Relaxed structures from a DFT study of interstitial C near the interface of SiO2 on the polar faces of 4H-SiC

They can include metastable forms and reference structures, such as a clean host or a free molecule. Learned potentials proposed many of the starting structures, and made any amorphous part.

A periodic cell (C183H16O126Si240), relaxed in HSE06:
565
Lattice="10.6704 11.089 0 -11.524 11.089 0 -0.8096 0.6209 25.9901" pbc="T T T"
C 4.059 4.632 0.515
C 3.629 15.722 0.511
C 3.167 7.624 0.64
C 2.739 18.713 0.637
C 0.969 5.3 0.735
C -4.944 6.862 0.712
C 6.154 6.862 0.717
C -2.826 9.031 0.716
C 8.271 9.031 0.714
C -3.562 12.136 0.749
C 7.536 12.135 0.743
C -6.588 12.721 0.664
C 4.506 12.722 0.659
C 0.541 16.389 0.737
C 1.887 2.381 0.775
C -1.083 3.052 0.803
C -1.913 6.068 0.815
C 0.181 8.291 0.817
C -5.793 9.817 0.796
C 5.304 9.816 0.794
C -8.78 10.561 0.775
C 2.316 10.561 0.774
C -0.675 11.203 0.784
C 10.424 11.202 0.781
C 1.458 13.47 0.776
C -1.512 14.141 0.808
C -4.492 14.979 0.796
C 6.604 14.979 0.787
C -2.341 17.156 0.822
C -0.246 19.378 0.818
Si 2.752 5.851 1.182
Si -7.896 13.986 1.246
Si 3.199 13.987 1.243
Si 2.323 16.94 1.181
Si -6.223 8.086 1.341
Si 4.874 8.085 1.345
Si -4.064 10.328 1.286
Si 7.032 10.326 1.283
Si -5.789 16.218 1.307
Si 5.307 16.217 1.299
Si 0.607 3.579 1.397
Si -2.361 4.32 1.399
Si -0.227 6.585 1.446
Si -3.246 7.321 1.357
Si 1.894 8.819 1.355
Si -1.118 9.501 1.39
Si -7.063 11.043 1.376
Si 4.033 11.043 1.373
Si -10.065 11.751 1.394
Si 1.03 11.751 1.395
Si -4.928 13.265 1.369
Si 6.169 13.264 1.36
Si 0.178 14.668 1.402
Si -2.788 15.409 1.408
Si -3.672 18.41 1.361
Si 1.467 19.907 1.355
Si -1.545 20.588 1.388
Si -1.893 12.455 1.516
Si 9.205 12.454 1.509
Si -0.654 17.673 1.451
C 2.752 5.843 3.134
C 2.323 16.932 3.133
C -3.222 7.32 3.239
C -6.22 8.073 3.223
C 4.878 8.071 3.228
C 1.905 8.806 3.241
C -4.063 10.315 3.204
C 7.033 10.312 3.2
C 4.035 11.036 3.249
C 6.167 13.24 3.243
C -7.902 13.988 3.173
C 3.193 13.988 3.17
C -5.796 16.2 3.208
C 5.3 16.201 3.199
C -3.649 18.407 3.244
C 1.478 19.894 3.241
C 0.62 3.609 3.272
C -2.362 4.358 3.269
C -0.221 6.573 3.297
C -1.099 9.523 3.27
C -7.061 11.037 3.253
C -10.055 11.757 3.27
C 1.041 11.758 3.273
C -1.923 12.479 3.349
C 9.175 12.477 3.341
C -4.929 13.242 3.253
C 0.191 14.698 3.278
C -2.789 15.447 3.28
C -0.649 17.66 3.302
C -1.526 20.609 3.268
Si 2.342 4.126 3.827
Si 4.45 6.34 3.834
Si -4.506 8.574 3.839
Si 6.592 8.571 3.845
Si 4.882 14.477 3.845
Si 1.913 15.215 3.83
Si 4.021 17.431 3.825
Si 0.21 1.896 3.925
Si -0.653 4.845 3.895
Si -3.661 5.596 3.856
Si 1.498 7.072 3.856
Si -1.516 7.805 3.893
Si -7.49 9.308 3.869
Si 3.607 9.307 3.871
Si 0.618 10.026 3.887
Si -2.371 10.753 3.911
Si 8.725 10.751 3.904
Si -5.352 11.521 3.874
Si 5.744 11.518 3.866
Si -8.339 12.269 3.862
Si 2.758 12.268 3.862
Si -0.217 12.985 3.933
Si -3.226 13.724 3.906
Si 7.871 13.723 3.893
Si -6.213 14.477 3.855
Si -1.08 15.933 3.906
Si -4.087 16.684 3.868
Si 1.069 18.161 3.859
Si -1.944 18.893 3.897
Si 0.191 21.115 3.884
C 2.344 4.127 5.735
C -3.655 5.598 5.745
C 4.458 6.341 5.739
C 1.496 7.074 5.749
C -4.506 8.57 5.737
C 6.593 8.564 5.744
C 4.887 14.471 5.742
C 1.914 15.214 5.741
C 4.027 17.434 5.727
C 0.201 1.899 5.796
C -0.654 4.851 5.771
C -1.512 7.81 5.773
C -7.488 9.306 5.76
C 3.609 9.303 5.763
C 0.622 10.029 5.778
C -2.371 10.76 5.792
C 8.723 10.756 5.78
C -5.351 11.513 5.766
C 5.744 11.506 5.755
C -8.339 12.263 5.761
C 2.758 12.262 5.761
C -0.226 12.987 5.806
C -3.226 13.724 5.787
C 7.87 13.723 5.77
C -6.209 14.472 5.755
C -1.082 15.939 5.784
C -4.08 16.685 5.76
C 1.065 18.162 5.753
C -1.94 18.896 5.778
C 0.194 21.119 5.774
Si 0.64 3.631 6.378
Si -2.369 4.363 6.37
Si 2.764 5.844 6.384
Si -0.214 6.58 6.369
Si -3.232 7.33 6.361
Si -6.211 8.069 6.368
Si 4.887 8.066 6.375
Si -9.187 8.8 6.385
Si 1.909 8.798 6.39
Si -1.085 9.533 6.402
Si -4.081 10.281 6.4
Si 7.016 10.278 6.397
Si -7.059 11.029 6.39
Si 4.038 11.026 6.39
Si -10.042 11.758 6.4
Si 1.057 11.756 6.404
Si -1.943 12.491 6.403
Si 9.152 12.486 6.383
Si -4.935 13.235 6.397
Si 6.16 13.227 6.375
Si -7.911 13.983 6.388
Si 3.188 13.982 6.384
Si 0.21 14.717 6.394
Si -2.795 15.452 6.391
Si -5.789 16.197 6.379
Si 5.304 16.202 6.356
Si 2.338 16.934 6.38
Si -0.646 17.668 6.382
Si -3.656 18.414 6.376
Si -1.514 20.623 6.396
C -2.365 4.361 8.245
C -5.367 5.115 8.237
C -0.21 6.585 8.243
C -3.233 7.337 8.234
C 0.645 3.632 8.252
C 2.761 5.843 8.278
C -6.207 8.068 8.26
C 4.889 8.065 8.268
C -9.185 8.802 8.27
C 1.91 8.798 8.278
C -1.083 9.539 8.284
C -4.08 10.285 8.289
C 7.016 10.281 8.286
C -7.059 11.026 8.283
C 4.038 11.021 8.284
C -10.044 11.762 8.285
C 1.056 11.758 8.29
C -1.943 12.493 8.279
C 9.151 12.483 8.252
C -4.937 13.23 8.286
C 6.157 13.217 8.254
C -7.911 13.976 8.281
C 3.192 13.976 8.277
C 0.213 14.716 8.275
C -2.788 15.45 8.27
C -5.786 16.196 8.268
C 2.338 16.934 8.273
C -0.643 17.672 8.26
C -3.655 18.417 8.256
C -1.513 20.63 8.276
Si -1.056 3.108 8.843
Si -1.932 6.118 8.819
Si 6.568 14.949 8.829
Si 1.054 5.348 8.907
Si -4.93 6.834 8.883
Si -7.904 7.57 8.907
Si 3.191 7.566 8.915
Si 0.201 8.303 8.899
Si -2.798 9.049 8.902
Si -5.786 9.788 8.918
Si 5.311 9.785 8.921
Si -8.762 10.528 8.907
Si 2.336 10.523 8.912
Si -11.76 11.27 8.9
Si -0.66 11.27 8.909
Si -3.647 12.009 8.925
Si 7.45 12.009 8.911
Si -6.642 12.745 8.937
Si 4.461 12.741 8.933
Si -9.616 13.492 8.915
Si 1.492 13.488 8.914
Si -1.494 14.211 8.891
Si -4.505 14.957 8.889
Si -7.49 15.697 8.915
Si 3.612 15.699 8.909
Si 0.635 16.439 8.905
Si -2.363 17.19 8.862
Si -5.359 17.923 8.897
Si -0.224 19.401 8.887
Si -3.224 20.137 8.902
C -1.044 3.095 10.701
C -1.933 6.123 10.665
C 6.56 14.938 10.677
C -2.359 17.195 10.727
C 1.051 5.343 10.813
C -4.928 6.833 10.777
C -7.897 7.574 10.809
C 3.193 7.568 10.819
C 0.196 8.296 10.786
C -2.799 9.047 10.794
C -5.785 9.788 10.82
C 5.312 9.785 10.823
C -8.765 10.533 10.791
C 2.333 10.523 10.798
C -11.765 11.279 10.788
C -0.663 11.276 10.799
C -3.645 12.013 10.831
C 7.455 12.014 10.818
C -9.623 13.5 10.814
C 1.5 13.491 10.806
C -1.479 14.203 10.774
C -4.496 14.953 10.766
C -7.491 15.696 10.813
C 3.621 15.698 10.811
C 0.642 16.437 10.801
C -5.361 17.922 10.789
C -0.222 19.406 10.763
C -3.225 20.139 10.793
C -6.649 12.744 10.856
C 4.463 12.737 10.858
Si -2.362 4.356 11.084
Si -2.761 15.459 11.304
Si -1.508 1.428 11.447
Si 0.602 3.622 11.449
Si -5.319 5.095 11.379
Si 2.761 5.844 11.448
Si -0.258 6.561 11.39
Si -3.212 7.3 11.381
Si -9.191 8.81 11.402
Si 1.898 8.8 11.415
Si -1.081 9.541 11.391
Si -4.076 10.279 11.438
Si 7.021 10.285 11.435
Si -10.053 11.768 11.396
Si 1.054 11.765 11.398
Si -4.931 13.247 11.45
Si 6.185 13.255 11.443
Si 0.217 14.707 11.434
Si -5.769 16.187 11.39
Si 2.352 16.937 11.437
Si -0.656 17.679 11.36
Si -3.646 18.4 11.388
Si -1.506 20.639 11.382
Si -6.192 8.064 11.456
Si 4.898 8.064 11.465
Si -7.074 11.002 11.472
Si 4.026 10.999 11.476
Si -1.934 12.507 11.458
Si -7.936 13.989 11.484
Si 3.19 13.988 11.485
C -2.355 4.338 12.806
C -2.729 15.467 13.119
C -0.657 17.682 13.217
C -1.506 20.65 13.248
C -5.27 5.083 13.257
C -0.289 6.529 13.287
C -3.194 7.268 13.274
C -9.202 8.814 13.274
C 1.874 8.8 13.287
C -1.077 9.549 13.258
C -4.078 10.277 13.326
C 7.018 10.293 13.322
C -10.053 11.766 13.25
C 1.053 11.77 13.252
C 0.22 14.704 13.338
C -5.755 16.178 13.254
C 2.38 16.954 13.338
C -3.639 18.386 13.276
C -1.513 1.451 13.422
C 0.558 3.625 13.401
C 2.768 5.862 13.351
C -6.172 8.059 13.396
C 4.91 8.062 13.405
C -7.083 10.979 13.395
C 4.021 10.982 13.398
C -1.939 12.519 13.43
C -4.943 13.247 13.362
C 6.204 13.27 13.373
C -7.969 14.005 13.425
C 3.186 14.004 13.441
Si -0.903 4.791 13.835
Si -3.454 5.435 13.781
Si -1.501 7.808 13.839
Si -1.077 15.968 13.849
Si -4.016 16.627 13.834
Si -1.917 18.906 13.82
Si -2.736 2.881 13.864
Si -6.528 6.302 13.91
Si 4.523 6.308 13.927
Si 1.412 7.075 13.886
Si -10.477 10.047 13.868
Si 0.618 10.051 13.876
Si -2.363 10.752 13.926
Si 8.732 10.774 13.923
Si -8.373 12.236 13.946
Si -3.226 13.828 13.902
Si 4.938 14.506 13.95
Si 1.025 18.185 13.861
Si 0.223 1.872 13.984
Si 2.234 4.198 14.037
Si -4.431 8.522 13.953
Si 6.652 8.551 13.955
Si -7.536 9.219 14.026
Si 3.548 9.22 14.032
Si -5.371 11.505 13.963
Si 5.743 11.528 13.96
Si 2.74 12.239 13.952
Si -0.187 12.976 13.972
Si -6.227 14.501 13.956
Si 1.874 15.277 14.01
C -2.375 4.406 15.122
H 1.249 7.149 15.331
H -1.088 16.033 15.32
H 0.829 18.225 15.305
O -1.982 19.018 15.449
O -6.292 6.164 15.538
O -1.559 7.935 15.469
O -10.427 10.208 15.511
O 0.66 10.233 15.518
O 8.746 10.497 15.55
C -3.42 14.749 15.506
C -3.827 15.911 15.536
O 0.423 1.65 15.642
O 4.759 6.17 15.552
O -4.106 8.552 15.582
O 6.989 8.568 15.58
O -7.768 8.934 15.642
O 3.308 8.943 15.647
O -2.362 10.499 15.554
O -5.467 11.539 15.579
O 5.632 11.545 15.575
O -8.58 12.114 15.575
O 2.521 12.125 15.581
O 0.004 12.772 15.631
O -6.277 14.68 15.587
O 5.087 14.722 15.58
O 1.627 15.542 15.625
O 1.974 4.494 15.651
Si -2.613 8.99 16.122
Si -3.032 20.074 16.111
H -2.392 4.447 16.207
Si -9.999 11.625 16.207
Si 1.093 11.652 16.207
Si -6.389 16.004 16.526
Si 4.763 16.007 16.51
O 1.996 17.827 17.047
H -0.713 1.764 17.079
Si 2.354 5.151 17.096
O 2.382 6.769 17.086
Si -8.036 8.229 17.096
Si 3.043 8.252 17.108
Si 5.776 11.844 17.142
H -1.173 12.895 17.073
Si 1.977 16.212 17.066
Si -5.357 11.814 17.155
O 7.008 12.866 17.329
O -4.143 12.837 17.392
O -7.696 15.708 17.442
O 3.461 15.675 17.404
O -4.822 5.275 17.646
O -2.358 8.934 17.689
O -6.699 12.514 17.745
O 4.443 12.56 17.736
O -5.344 16.369 17.702
O -2.779 20.001 17.677
O -6.591 8.151 17.801
O 4.497 8.19 17.796
O -5.083 10.372 17.847
O -9.882 11.474 17.806
O 1.204 11.512 17.808
O -1.094 1.545 17.938
O 6.035 10.408 17.854
O -1.551 12.625 17.917
O -9.036 9.078 18.046
O 2.054 9.118 18.053
O 1.452 4.589 18.319
O 1.075 15.67 18.293
Si -2.951 13.223 18.407
Si 8.17 13.246 18.384
O -2.389 3.779 18.515
Si -5.55 9.041 18.641
Si 5.545 9.073 18.634
O -2.851 14.835 18.566
O -2.157 6.479 18.722
O -2.63 17.546 18.725
Si -2.721 7.984 18.939
Si -9.636 10.299 18.924
Si 1.456 10.339 18.928
Si -3.165 19.061 18.93
O -4.333 8.06 19.041
O -4.773 19.171 19.037
Si -7.024 13.284 19.139
Si 4.106 13.313 19.135
Si -5.233 5.04 19.238
O -8.584 13.678 19.258
O 2.545 13.699 19.27
Si -5.717 16.108 19.288
O -6.098 14.548 19.427
O 5.037 14.579 19.408
Si -2.417 5.071 19.492
Si -2.887 16.145 19.509
Si 1.847 3.705 19.635
Si 1.438 14.808 19.63
O -0.377 21.093 19.64
H -6.28 5.943 19.704
O 0.049 10.039 19.653
O -3.342 12.491 19.796
O 7.741 12.548 19.779
H -6.758 16.994 19.803
O -6.255 9.532 19.994
O 4.837 9.564 19.986
O -3.895 5.227 20.13
O 0.495 3.004 20.183
O -8.607 10.625 20.154
O 2.491 10.676 20.15
O 0.074 14.12 20.166
O -4.362 16.298 20.157
O -2.064 8.605 20.262
O -6.608 12.233 20.285
O 4.517 12.26 20.278
O -2.498 19.677 20.252
O -1.337 4.847 20.664
Si -7.061 10.742 20.67
Si 4.038 10.776 20.664
O -1.785 15.945 20.671
Si -1.01 9.687 20.821
Si -1.449 20.767 20.803
O 2.414 4.638 20.863
O 1.992 15.755 20.854
Si -0.533 3.591 21.298
O 9.237 10.969 21.302
Si -2.847 12.236 21.3
Si 8.237 12.245 21.278
Si -0.961 14.694 21.285
O -1.842 10.964 21.355
O -1.57 2.45 21.745
O -1.985 13.541 21.737
O 1.059 6.68 21.765
O 0.623 17.786 21.762
O -0.226 8.996 22.059
O -0.679 20.095 22.061
Si 1.652 5.225 22.172
O -6.583 10.666 22.219
O 4.5 10.691 22.216
O -4.178 12.017 22.22
O 6.912 12.015 22.201
Si 1.222 16.332 22.165
O 0.406 4.204 22.489
O -0.018 15.304 22.476
Si 0.205 7.623 22.763
Si -0.235 18.723 22.762
Si -5.481 11.516 23.066
Si 5.614 11.524 23.062
O -1.118 6.787 23.224
O -1.55 17.879 23.23
O 2.537 5.47 23.506
O 2.107 16.576 23.5
O -6.31 12.643 23.844
O 4.797 12.656 23.848
O 1.155 7.911 24.047
O 0.72 19.015 24.043
O -2.264 4.462 24.13
O -2.693 15.551 24.134
O 3.692 14.788 24.243
O -1.335 2.035 24.343
O -6.028 5.996 24.324
O -7.165 8.188 24.287
O -4.422 8.245 24.307
O 3.936 8.191 24.291
O -4.939 10.645 24.303
O 6.159 10.645 24.292
O -1.771 13.123 24.344
O -7.385 14.786 24.252
O -6.453 17.086 24.327
O -4.848 19.334 24.308
O -8.716 10.122 24.355
O 2.373 10.116 24.354
O -2.391 10.38 24.365
O -11.098 11.248 24.357
O -0.005 11.252 24.357
O -8.9 12.678 24.392
O 2.199 12.671 24.386
O -2.818 21.472 24.361
Si -1.502 5.876 24.494
Si -1.932 16.966 24.497
Si -7.843 16.258 24.616
Si 3.247 16.262 24.611
Si -5.784 7.516 24.836
Si 5.316 7.516 24.84
Si -8.66 8.567 24.777
Si 2.439 8.563 24.78
Si 7.31 9.676 24.849
Si -7.441 13.289 24.768
Si 3.653 13.292 24.764
Si -3.787 9.675 24.852
Si -9.599 11.326 24.924
Si 1.495 11.324 24.923
Si -1.469 11.631 24.912
Si 9.631 11.631 24.91
Si -2.298 3.122 25.071
Si -2.73 14.212 25.075
O -0.096 5.665 25.314
O -0.525 16.755 25.317
O -2.537 6.766 25.374
O -4.08 13.235 25.365
O 7.024 13.23 25.358
O -2.968 17.852 25.381
H 0.997 3.011 25.671
H -0.649 8.868 25.713
H 4.464 10.446 25.692
H -6.63 10.452 25.693
H 0.563 14.1 25.672
H -5.271 15.587 25.692
H 5.825 15.586 25.683
H -1.075 19.951 25.714
